Relaxed structures from a DFT study of the Al vacancy at the threading mixed (a+c) dislocation in AlN (P63mc)

They can include metastable forms and reference structures, such as a clean host or a free molecule. Learned potentials proposed many of the starting structures, and made any amorphous part.

The defect in the dipole's cell (Al335N336, net moment 1 μB), relaxed in r2SCAN:
671
Lattice="18.421 -18.8895 1.8583 18.7425 18.8895 -2.6399 0 0 9.9566" pbc="T T T"
N 13.542 11.787 -1.687
N 21.322 8.98 -1.508
N 16.699 11.746 -1.467
N 22.891 11.655 -1.542
Al 27.561 7.186 -1.383
N 19.826 11.698 -1.423
N 15.274 14.516 -1.363
Al 25.955 9.842 -1.259
N 18.448 14.422 -1.255
N 21.542 14.377 -1.288
Al 13.499 9.939 -1.138
Al 26.166 4.59 -0.969
Al 15.121 7.201 -0.987
Al 24.47 7.207 -1.037
Al 22.884 9.872 -0.986
Al 24.461 12.518 -1.021
N 20.369 17.099 -0.994
N 17.286 17.158 -0.986
Al 18.275 7.213 -0.868
Al 21.391 7.199 -0.884
Al 16.656 9.921 -0.933
Al 19.792 9.895 -0.881
Al 15.129 12.662 -0.932
Al 16.858 4.513 -0.782
Al 23.097 4.516 -0.797
Al 18.292 12.603 -0.796
Al 21.401 12.571 -0.823
Al 34.463 1.01 -0.686
Al 19.994 4.516 -0.742
N 31.635 4.734 -0.668
Al 31.393 1.258 -0.602
Al 18.707 1.818 -0.557
Al 21.807 1.819 -0.562
Al 24.904 1.857 -0.598
Al 27.972 2.037 -0.647
Al 16.93 15.339 -0.615
Al 20.051 15.285 -0.589
Al 29.587 -0.531 -0.475
Al 23.609 -0.876 -0.341
Al 26.684 -0.798 -0.333
Al 33.167 3.77 -0.27
Al 18.882 18.013 -0.301
Al 25.469 -3.563 -0.072
Al 9.436 0.454 -0.074
N 30.392 -4.285 0.017
Al 6.538 0.78 0.042
Al 3.474 0.871 0.039
N 7.075 4.411 -0.027
Al 27.191 -6.25 0.212
Al 13.178 -3.678 0.223
Al 28.669 -3.437 0.177
N 8.827 7.092 0.306
Al 5.402 3.538 0.368
N 10.369 4.267 0.482
N 27.457 7.233 0.497
N 10.403 9.905 0.474
Al 30.355 -6.135 0.569
N 8.709 -4.669 0.621
Al 8.604 3.431 0.591
N 25.902 9.88 0.625
Al 11.763 -6.368 0.69
Al 7.179 6.202 0.693
N 11.967 7.109 0.664
N 7.175 -7.288 0.794
N 29.173 4.566 0.773
N 13.521 9.938 0.78
N 32.632 -1.568 0.938
N 26.07 4.579 0.905
N 15.136 7.188 0.926
N 24.437 7.213 0.852
N 22.856 9.889 0.907
N 24.408 12.561 0.867
Al 10.263 -9.02 0.971
Al 10.264 -3.876 0.981
N 13.692 4.408 0.974
Al 10.358 6.118 1.047
Al 29.041 6.438 0.95
N 18.285 7.205 1.036
N 21.386 7.198 1.013
Al 27.476 9.006 1.046
N 16.666 9.923 0.975
N 19.785 9.903 1.019
N 15.146 12.673 0.978
Al 32.196 -3.389 1.109
N 16.877 4.492 1.127
N 23.084 4.502 1.1
N 18.28 12.62 1.107
N 21.368 12.597 1.074
Al 8.742 -6.415 1.196
N 5.811 -4.579 1.16
N 34.497 1.036 1.213
N 28.043 1.967 1.241
N 20.005 4.502 1.16
Al 11.937 8.965 1.209
N 29.594 -0.829 1.314
N 31.429 1.344 1.302
N 12.51 1.61 1.334
N 15.624 1.762 1.325
N 18.731 1.798 1.346
N 21.835 1.798 1.341
N 24.948 1.826 1.308
N 20.002 15.318 1.312
N 16.892 15.357 1.291
Al 13.563 6.255 1.429
Al 26.003 6.358 1.376
Al 24.415 8.991 1.397
Al 13.513 11.777 1.373
N 7.786 -1.967 1.49
Al 27.591 3.741 1.478
Al 15.08 9.019 1.472
Al 22.906 11.655 1.546
N 4.711 -1.837 1.592
N 11.325 -1.324 1.63
N 14.363 -0.992 1.635
N 17.454 -0.918 1.577
N 20.544 -0.909 1.555
N 23.63 -0.9 1.558
N 26.697 -0.848 1.568
Al 34.244 -0.792 1.584
Al 12.174 3.436 1.55
N 33.251 3.812 1.608
Al 16.728 6.312 1.613
Al 22.949 6.305 1.583
Al 18.226 9.012 1.595
Al 21.339 8.99 1.572
Al 16.686 11.727 1.6
N 18.831 18.05 1.598
N 22.287 -14.392 1.685
N 19.144 -14.344 1.675
Al 7.372 -3.749 1.718
Al 15.341 3.581 1.73
Al 24.652 3.638 1.719
Al 19.857 6.309 1.659
Al 19.823 11.688 1.655
Al 15.243 14.459 1.691
N 16.036 -14.279 1.781
N 20.899 -11.692 1.839
N 19.25 -3.615 1.759
N 22.352 -3.618 1.754
N 25.483 -3.597 1.838
Al 31.245 -0.486 1.774
N 9.411 0.483 1.789
Al 18.477 3.612 1.797
Al 21.583 3.609 1.791
Al 18.426 14.393 1.816
Al 21.528 14.358 1.794
Al 18.813 -17.971 1.907
N 17.788 -11.651 1.903
N 24.059 -11.744 1.919
N 19.41 -8.996 1.928
N 22.535 -9.025 1.926
N 17.835 -6.31 1.942
N 20.934 -6.319 1.873
N 24.062 -6.325 1.93
N 16.178 -3.63 1.857
N 6.547 0.817 1.931
N 3.496 0.897 1.937
Al 33.053 2.006 1.949
N 30.04 4.015 1.947
Al 4.38 -3.646 1.971
Al 14.139 0.836 2.015
Al 17.219 0.898 2.004
Al 20.316 0.905 2.002
Al 23.429 0.919 1.985
Al 26.587 0.985 1.955
Al 29.82 2.103 1.983
N 14.695 -11.61 2.128
N 16.317 -8.982 2.079
N 25.683 -9.04 2.063
N 27.206 -6.288 2.121
N 13.152 -3.751 2.09
N 28.655 -3.545 2.084
Al 17.256 17.116 2.083
Al 20.341 17.072 2.081
Al 20.681 -15.294 2.174
Al 17.567 -15.247 2.221
N 14.773 -6.332 2.158
Al 19.033 -1.803 2.22
Al 22.122 -1.799 2.211
Al 25.217 -1.764 2.238
Al 28.312 -1.685 2.244
Al 11.171 0.524 2.176
Al 15.958 -1.821 2.283
Al 9.488 -1.497 2.329
Al 6.331 -1.019 2.267
Al 3.224 -0.925 2.316
N 5.424 3.573 2.275
Al 19.328 -12.584 2.396
Al 22.444 -12.621 2.399
N 13.248 -8.952 2.398
Al 17.743 -4.508 2.445
Al 20.819 -4.509 2.383
Al 23.938 -4.501 2.423
Al 12.906 -1.961 2.389
Al 31.758 4.631 2.43
Al 16.248 -12.54 2.529
Al 20.962 -9.908 2.486
Al 19.396 -7.204 2.506
Al 22.499 -7.217 2.494
N 30.401 -6.152 2.489
N 8.613 3.433 2.479
N 11.67 -11.549 2.612
Al 17.873 -9.886 2.566
Al 24.089 -9.939 2.551
Al 25.637 -7.213 2.616
N 11.706 -6.327 2.568
Al 14.719 -4.545 2.638
Al 27.1 -4.45 2.588
Al 8.182 1.59 2.64
Al 5.095 1.742 2.637
Al 2.01 1.803 2.625
N 7.208 6.223 2.603
Al 16.333 -7.207 2.66
Al 27.238 -9.956 2.758
Al 14.807 -9.864 2.808
N 10.192 -8.974 2.849
N 10.136 -3.647 2.751
N 28.93 6.463 2.809
Al 13.202 -12.518 2.871
Al 28.793 -7.134 2.882
N 27.412 9.004 2.935
Al 13.289 -7.194 2.979
N 32.139 -3.423 2.992
Al 7.08 4.372 3.035
N 10.416 6.122 2.971
N 8.68 -6.35 3.074
Al 11.698 -4.54 3.087
Al 30.389 -4.312 3.072
N 11.971 8.955 3.126
Al 11.78 -9.827 3.231
N 27.507 3.722 3.337
N 13.591 6.24 3.34
N 25.944 6.328 3.271
N 24.372 8.974 3.287
N 13.541 11.784 3.292
Al 10.255 -7.231 3.44
N 12.152 3.45 3.442
Al 29.015 4.749 3.443
Al 8.798 7.081 3.366
N 15.097 9.016 3.383
N 22.887 11.66 3.437
N 34.19 -0.764 3.479
N 16.723 6.298 3.519
N 22.905 6.281 3.48
N 18.224 9.01 3.499
N 21.317 8.982 3.47
Al 10.375 9.902 3.535
N 16.701 11.741 3.509
N 7.271 -3.659 3.585
N 15.318 3.562 3.637
N 24.59 3.604 3.617
Al 10.428 4.298 3.573
N 19.832 6.292 3.561
Al 27.481 7.288 3.64
N 19.825 11.698 3.555
N 15.287 14.5 3.607
Al 8.827 -4.614 3.74
N 31.216 -0.504 3.666
N 18.443 3.587 3.702
N 21.535 3.579 3.692
Al 11.95 7.121 3.724
Al 25.934 9.873 3.726
N 18.451 14.419 3.722
N 21.542 14.379 3.691
N 18.838 -17.946 3.808
N 33.058 2.025 3.832
Al 13.498 9.937 3.841
Al 7.218 -7.255 3.889
N 4.312 -3.6 3.864
N 14.114 0.803 3.911
N 17.186 0.867 3.904
N 20.277 0.875 3.904
N 23.388 0.885 3.887
N 26.557 0.977 3.859
Al 24.441 7.22 3.942
Al 32.597 -1.658 3.955
N 29.857 2.036 3.96
Al 13.669 4.451 4.035
Al 15.12 7.2 3.991
Al 16.656 9.919 4.045
Al 22.874 9.879 3.995
Al 24.453 12.53 3.96
Al 15.133 12.653 4.047
N 17.282 17.149 3.987
N 20.368 17.098 3.983
N 20.704 -15.266 4.077
N 17.596 -15.218 4.117
N 18.995 -1.833 4.12
N 22.09 -1.828 4.113
N 25.194 -1.789 4.142
N 28.255 -1.722 4.145
N 11.155 0.557 4.052
Al 26.082 4.607 4.06
Al 18.272 7.213 4.111
Al 21.38 7.203 4.096
Al 19.788 9.896 4.097
N 15.919 -1.858 4.18
N 9.428 -1.383 4.234
N 6.272 -0.963 4.171
N 3.168 -0.88 4.217
Al 16.855 4.513 4.197
Al 19.983 4.516 4.238
Al 23.06 4.522 4.191
Al 18.292 12.601 4.182
Al 21.398 12.573 4.156
N 19.335 -12.56 4.293
N 22.459 -12.596 4.302
Al 5.824 -4.595 4.257
N 17.703 -4.532 4.34
N 20.793 -4.527 4.284
N 23.927 -4.517 4.332
N 12.886 -2.014 4.268
Al 34.51 0.979 4.294
Al 27.961 2.141 4.317
N 16.249 -12.505 4.417
N 20.961 -9.896 4.386
N 19.376 -7.208 4.403
N 22.495 -7.22 4.399
Al 31.504 1.194 4.356
Al 12.51 1.675 4.403
Al 15.607 1.792 4.399
Al 18.708 1.817 4.42
Al 21.811 1.817 4.413
Al 24.913 1.854 4.363
N 31.719 4.589 4.351
Al 16.937 15.331 4.365
Al 20.051 15.286 4.39
Al 17.358 -17.033 4.517
N 17.859 -9.872 4.459
N 24.102 -9.931 4.459
N 16.295 -7.213 4.55
N 25.648 -7.22 4.53
N 14.66 -4.577 4.522
N 27.097 -4.472 4.505
N 8.134 1.653 4.532
N 1.972 1.843 4.524
N 5.057 1.789 4.537
Al 7.732 -2.038 4.59
Al 20.524 -0.891 4.633
Al 23.612 -0.877 4.639
Al 26.686 -0.789 4.647
Al 29.65 -0.72 4.592
N 27.266 -9.963 4.676
N 14.777 -9.853 4.694
Al 4.679 -1.867 4.668
Al 11.293 -1.207 4.725
Al 14.349 -0.95 4.711
Al 17.438 -0.894 4.655
Al 33.327 3.718 4.671
Al 18.882 18.011 4.677
Al 19.19 -14.372 4.751
Al 22.311 -14.419 4.757
Al 16.115 -14.303 4.847
N 13.177 -12.462 4.761
N 28.824 -7.148 4.803
Al 19.237 -3.598 4.837
Al 22.332 -3.6 4.828
Al 20.915 -11.704 4.915
N 13.234 -7.215 4.863
Al 20.928 -6.307 4.95
Al 16.178 -3.605 4.942
Al 25.458 -3.564 4.908
Al 9.437 0.454 4.903
Al 24.054 -11.755 4.987
Al 17.825 -11.665 4.985
Al 19.422 -8.995 5.008
Al 22.53 -9.022 4.999
Al 17.843 -6.298 5.025
Al 24.045 -6.31 5.002
N 11.614 -4.617 4.956
N 30.369 -4.305 4.971
Al 6.54 0.779 5.02
Al 3.48 0.869 5.017
N 7.079 4.412 4.951
N 11.728 -9.833 5.109
Al 25.664 -9.038 5.131
Al 28.632 -3.531 5.141
Al 14.768 -11.636 5.216
Al 16.349 -8.982 5.166
Al 27.179 -6.267 5.194
Al 13.179 -3.675 5.201
N 10.196 -7.257 5.319
Al 14.798 -6.312 5.253
Al 5.407 3.538 5.346
Al 30.447 3.507 5.254
N 29.003 4.653 5.33
N 8.829 7.094 5.284
Al 13.305 -8.963 5.497
Al 30.354 -6.142 5.547
N 10.37 4.267 5.461
N 27.477 7.248 5.518
N 10.404 9.911 5.452
N 8.708 -4.655 5.602
Al 8.607 3.431 5.571
N 11.968 7.11 5.643
N 25.909 9.88 5.611
Al 11.774 -11.561 5.725
Al 11.762 -6.357 5.668
Al 7.181 6.204 5.672
N 7.164 -7.265 5.772
N 24.443 7.205 5.828
N 13.522 9.94 5.758
N 24.41 12.561 5.848
Al 10.247 -8.994 5.946
N 32.612 -1.596 5.866
N 26.154 4.548 5.95
Al 29.063 6.386 5.918
N 15.137 7.188 5.905
N 22.86 9.886 5.886
Al 10.264 -3.862 5.964
N 13.692 4.408 5.953
Al 10.359 6.12 6.026
N 18.286 7.205 6.015
N 21.389 7.196 5.993
Al 27.487 9.014 6.045
N 16.668 9.923 5.954
N 19.786 9.903 5.998
N 15.151 12.671 5.958
N 5.808 -4.57 6.139
Al 32.226 -3.418 6.082
N 16.878 4.492 6.105
N 20.008 4.502 6.14
N 23.095 4.504 6.084
N 18.281 12.62 6.086
N 21.369 12.596 6.053
Al 8.736 -6.401 6.175
N 34.504 1.023 6.198
N 31.48 1.307 6.235
N 27.977 2.003 6.198
Al 11.937 8.967 6.188
N 12.51 1.609 6.312
N 15.623 1.761 6.303
N 18.729 1.798 6.324
N 21.828 1.799 6.315
N 24.918 1.821 6.261
N 20.003 15.32 6.292
N 16.895 15.361 6.272
N 17.327 -16.996 6.414
N 29.569 -0.54 6.389
Al 13.564 6.255 6.408
Al 26.015 6.351 6.358
Al 24.419 8.985 6.375
Al 13.516 11.779 6.353
N 7.784 -1.962 6.47
N 20.543 -0.909 6.534
N 23.628 -0.897 6.538
N 26.686 -0.818 6.533
Al 12.175 3.436 6.529
Al 15.08 9.019 6.451
Al 22.908 11.654 6.525
N 19.169 -14.342 6.649
N 4.709 -1.834 6.57
N 11.322 -1.327 6.608
N 14.361 -0.994 6.614
N 17.453 -0.918 6.556
Al 34.247 -0.804 6.56
Al 27.792 3.819 6.6
N 33.33 3.786 6.556
Al 16.729 6.312 6.592
Al 19.86 6.309 6.639
Al 22.955 6.305 6.568
Al 18.227 9.012 6.575
Al 21.34 8.989 6.552
Al 16.688 11.727 6.58
Al 19.824 11.688 6.634
N 18.837 18.054 6.575
N 22.296 -14.391 6.662
N 16.101 -14.272 6.734
Al 7.37 -3.742 6.699
N 19.25 -3.615 6.737
N 22.354 -3.617 6.733
Al 15.341 3.581 6.708
Al 24.678 3.633 6.685
Al 15.249 14.459 6.676
N 20.907 -11.69 6.816
N 16.178 -3.632 6.836
N 25.49 -3.585 6.817
Al 31.346 -0.525 6.799
N 9.412 0.486 6.766
Al 18.479 3.612 6.776
Al 21.59 3.609 6.77
Al 18.427 14.395 6.797
Al 21.529 14.358 6.773
Al 18.829 -17.978 6.887
N 24.063 -11.741 6.898
N 17.801 -11.649 6.878
N 19.413 -8.995 6.905
N 22.538 -9.022 6.904
N 17.836 -6.311 6.921
N 20.936 -6.318 6.851
N 24.065 -6.32 6.908
N 6.548 0.819 6.91
N 3.497 0.898 6.916
Al 26.523 1.015 6.928
Al 29.616 1.392 6.936
Al 33.056 2.003 6.95
N 25.687 -9.033 7.043
Al 4.377 -3.641 6.95
N 28.67 -3.488 7.024
Al 14.139 0.835 6.993
Al 17.218 0.898 6.982
Al 20.313 0.906 6.98
Al 23.415 0.922 6.965
N 14.718 -11.63 7.101
N 16.319 -8.987 7.057
N 14.774 -6.336 7.137
N 27.215 -6.267 7.104
N 13.153 -3.753 7.068
N 30.337 3.633 7.116
Al 17.266 17.127 7.067
Al 20.344 17.076 7.06
Al 17.611 -15.252 7.193
Al 20.697 -15.295 7.152
Al 19.032 -1.803 7.198
Al 22.121 -1.799 7.19
Al 25.216 -1.755 7.22
Al 28.281 -1.646 7.217
Al 6.329 -1.015 7.247
Al 11.173 0.525 7.155
Al 15.957 -1.823 7.261
Al 9.483 -1.485 7.307
Al 3.223 -0.923 7.294
N 5.427 3.574 7.254
Al 19.34 -12.584 7.374
Al 22.449 -12.62 7.378
N 13.255 -8.964 7.379
Al 17.743 -4.509 7.424
Al 20.821 -4.508 7.362
Al 23.944 -4.496 7.402
Al 12.904 -1.964 7.368
Al 16.275 -12.544 7.51
Al 17.878 -9.886 7.544
Al 20.966 -9.906 7.464
Al 24.092 -9.935 7.529
Al 19.398 -7.203 7.484
Al 22.503 -7.214 7.473
N 11.711 -6.333 7.547
N 30.404 -6.138 7.471
N 8.614 3.434 7.459
Al 31.907 4.641 7.462
N 11.701 -11.58 7.586
Al 16.335 -7.21 7.638
Al 25.643 -7.202 7.597
Al 14.719 -4.548 7.617
Al 27.12 -4.419 7.574
Al 8.182 1.592 7.619
Al 5.095 1.744 7.616
Al 2.011 1.803 7.604
N 7.21 6.224 7.582
Al 27.24 -9.953 7.737
N 10.139 -3.653 7.737
Al 13.234 -12.547 7.819
Al 14.813 -9.876 7.784
N 10.203 -8.985 7.824
N 29.037 6.227 7.813
Al 28.797 -7.126 7.863
N 10.417 6.123 7.949
N 27.448 8.948 7.924
Al 13.292 -7.204 7.958
N 32.159 -3.432 7.958
Al 7.08 4.373 8.014
N 8.684 -6.356 8.053
Al 11.7 -4.546 8.066
Al 30.427 -4.302 8.079
N 11.973 8.956 8.105
Al 11.788 -9.853 8.207
N 25.969 6.311 8.233
N 13.592 6.241 8.319
Al 8.799 7.082 8.344
N 24.383 8.961 8.262
Al 10.261 -7.24 8.416
N 12.152 3.45 8.42
N 15.098 9.017 8.361
N 34.207 -0.755 8.454
N 27.766 3.758 8.502
N 16.726 6.299 8.498
N 19.838 6.292 8.539
N 22.922 6.278 8.462
N 18.225 9.011 8.478
Al 10.377 9.905 8.513
N 7.273 -3.66 8.565
N 31.3 -0.529 8.647
N 15.32 3.562 8.615
N 24.643 3.595 8.575
Al 10.428 4.298 8.551
Al 8.827 -4.62 8.717
N 18.449 3.588 8.681
N 21.554 3.581 8.67
Al 11.951 7.122 8.702
N 18.842 -17.949 8.787
N 4.313 -3.599 8.843
N 26.496 0.98 8.839
N 29.583 1.345 8.811
N 32.981 2.063 8.831
Al 29.552 4.49 8.773
Al 7.22 -7.255 8.87
N 14.114 0.803 8.889
N 17.185 0.868 8.883
N 20.275 0.877 8.883
N 23.379 0.891 8.871
Al 32.637 -1.644 8.995
N 11.155 0.557 9.03
Al 13.67 4.451 9.014
N 20.712 -15.266 9.057
N 17.619 -15.222 9.093
N 18.995 -1.832 9.098
N 22.087 -1.828 9.091
N 25.184 -1.791 9.121
N 28.235 -1.69 9.074
N 6.272 -0.963 9.149
Al 5.824 -4.595 9.236
N 12.885 -2.017 9.248
N 15.918 -1.859 9.158
N 9.427 -1.381 9.211
N 3.17 -0.878 9.195
N 19.343 -12.561 9.272
N 22.463 -12.595 9.281
N 17.704 -4.532 9.318
N 20.795 -4.527 9.263
N 23.933 -4.517 9.31
N 16.27 -12.512 9.4
N 17.863 -9.872 9.437
N 20.964 -9.895 9.365
N 24.105 -9.928 9.437
N 19.377 -7.208 9.381
N 22.497 -7.219 9.377
Al 12.509 1.675 9.382
Al 15.607 1.792 9.377
Al 17.36 -17.035 9.497
N 16.296 -7.214 9.527
N 25.656 -7.211 9.508
N 14.659 -4.581 9.501
N 27.13 -4.443 9.487
N 8.133 1.653 9.511
N 1.963 1.844 9.503
N 5.054 1.789 9.515
Al 7.733 -2.038 9.568
Al 4.679 -1.865 9.647
Al 17.437 -0.894 9.633
Al 20.523 -0.89 9.611
Al 19.198 -14.372 9.734
Al 22.313 -14.418 9.736
N 13.224 -12.477 9.681
N 27.269 -9.961 9.654
N 14.786 -9.858 9.67
Al 11.292 -1.208 9.704
Al 14.348 -0.951 9.689
Al 16.146 -14.31 9.847
N 13.234 -7.229 9.841
N 28.83 -7.143 9.781
Al 19.238 -3.598 9.815
Al 22.336 -3.6 9.805
Al 20.919 -11.703 9.894
Al 20.929 -6.307 9.928
N 11.617 -4.627 9.935
Al 16.178 -3.606 9.92
Al 24.056 -11.753 9.966
Al 17.835 -11.664 9.966
Al 19.424 -8.994 9.986
Al 22.532 -9.021 9.977
Al 17.844 -6.298 10.003
Al 24.048 -6.308 9.98
N 11.735 -9.88 10.086
Al 16.352 -8.982 10.145
Al 25.667 -9.033 10.109
Al 14.782 -11.638 10.192
Al 14.796 -6.318 10.231
N 10.202 -7.28 10.296
Al 13.304 -8.981 10.472
Al 11.799 -11.629 10.691
N 17.302 -16.991 11.392
